Relaxed structures: Zn0.625Cd0.375Se/Cd0.125Mg0.875S0.875Se0.125 on Zn0.75Cd0.25Se(001)

Each layer is strained to the substrate's lattice, and an alloy is one quasirandom cell.

Bulk Cd0.125Mg0.875S0.875Se0.125, strained in its (001) plane (2 Cd, 14 Mg, 14 S and 2 Se atoms), relaxed in r2SCAN+rVV10:
32
Lattice="8.1515 0 0 0 8.1515 0 0 0 11.2522" pbc="T T T"
Cd 8.147 8.137 0.747
Mg 4.08 4.141 0.767
Mg 8.148 4.083 0.754
Mg 4.076 8.088 0.765
S 2.035 4.082 2.136
S 6.117 4.093 2.153
S 2.091 8.146 2.178
S 6.057 8.135 2.2
Mg 2.043 2.039 3.518
Mg 6.095 2.046 3.528
Mg 2.042 6.113 3.521
Mg 6.111 6.105 3.564
S 0.004 2.025 4.886
S 4.061 2.028 4.924
S 0.014 6.128 4.884
S 4.065 6.123 4.915
Mg 0.054 4.08 6.222
Mg 4.021 4.079 6.269
Mg -0.001 8.147 6.279
Mg 4.077 8.147 6.325
Se 6.128 4.099 7.694
S 2.024 4.153 7.659
S 2.022 8.08 7.668
S 6.132 8.128 7.701
Cd 1.992 2.044 9.077
Mg 6.176 1.982 9.091
Mg 2.039 6.112 9.141
Mg 6.114 6.169 9.194
S 0.014 6.056 10.536
Se 4.13 2.033 10.599
S 8.1 2.089 10.581
S 4.064 6.12 10.561

A superlattice of the two layers (10 Cd, 21 Mg, 22 S, 26 Se and 17 Zn atoms), relaxed in r2SCAN:
96
Lattice="8.1515 0 0 0 8.1515 0 0 0 34.5783" pbc="T T T"
Zn 4.085 0.005 0.695
Zn 8.142 0.011 0.701
Zn 8.142 4.066 0.717
Cd 4.092 4.07 0.761
Se 2.035 0.005 2.085
Se 6.117 0.004 2.125
Se 1.914 4.074 2.224
Se 6.244 4.073 2.269
Zn 2.004 1.995 3.539
Zn 2.002 6.159 3.534
Zn 6.156 1.993 3.596
Zn 6.157 6.159 3.59
Se 4.053 2.035 4.885
Se 4.053 6.116 4.88
Se 0.034 1.924 5.013
Se 0.034 6.229 5.01
Zn 0.048 0 6.541
Cd 0.059 4.077 6.544
Cd 3.99 4.077 6.553
Cd 3.992 8.15 6.559
Se 6.219 -0.001 7.95
Se 6.104 4.076 8.096
Se 1.9 -0.001 8.186
Se 2.021 4.076 8.331
Zn 1.984 1.994 9.67
Cd 6.166 1.986 9.668
Zn 1.984 6.157 9.67
Cd 6.166 6.165 9.668
Se 3.97 1.9 11.108
Se 3.97 6.251 11.107
Se 0.105 2.029 11.269
Se 0.105 6.122 11.269
Cd 4.05 4.076 12.578
Zn 0.039 -0.001 12.681
Zn 0.05 4.076 12.66
Zn 4.032 8.151 12.653
Se 6.105 8.15 14.03
Se 6.205 4.077 14.091
Se 2.045 8.15 14.119
Se 1.967 4.076 14.177
Zn 2.044 2.025 15.529
Zn 6.12 2.025 15.467
Zn 2.042 6.126 15.533
Zn 6.12 6.126 15.471
Se 4.098 2.039 16.893
Se 8.14 2.079 16.883
Se 4.098 6.112 16.901
Se 8.138 6.072 16.891
Mg 4.091 0.003 18.447
Cd 8.138 0.003 18.484
Mg 4.086 4.072 18.457
Mg 8.148 4.072 18.488
S 2.114 0.005 19.896
S 6.04 0.008 19.933
S 2.049 4.069 19.858
S 6.109 4.067 19.873
Mg 2.056 6.115 21.248
Mg 2.052 2.035 21.267
Mg 6.105 2.048 21.297
Mg 6.102 6.102 21.267
S 0.009 6.127 22.608
S 4.074 6.121 22.65
S 0.015 2.024 22.653
S 4.066 2.029 22.679
Mg 0.053 4.095 23.989
Mg 4.029 4.085 24.015
Mg 8.149 8.129 24.048
Mg 4.086 8.14 24.072
S 2.035 4.158 25.416
S 2.032 8.075 25.429
Se 6.123 4.093 25.464
S 6.127 8.131 25.474
Cd 2.01 2.047 26.85
Mg 6.167 1.982 26.891
Mg 2.05 6.11 26.914
Mg 6.103 6.166 26.965
S 0.014 6.05 28.297
Se 4.126 2.032 28.419
S 8.109 2.101 28.355
S 4.062 6.12 28.362
Mg 8.148 4.093 29.793
Mg 4.077 4.153 29.85
Cd 0.006 8.134 29.763
Mg 4.065 8.074 29.852
S 2.021 4.092 31.218
S 6.129 4.098 31.22
S 6.084 8.13 31.239
S 2.063 8.136 31.255
Mg 2.022 2.039 32.6
Mg 6.127 2.033 32.582
Mg 2.01 6.114 32.634
Mg 6.139 6.118 32.628
S 4.082 1.941 33.927
S 4.079 6.211 33.944
S 8.143 2.046 34.005
S 8.145 6.107 34.04
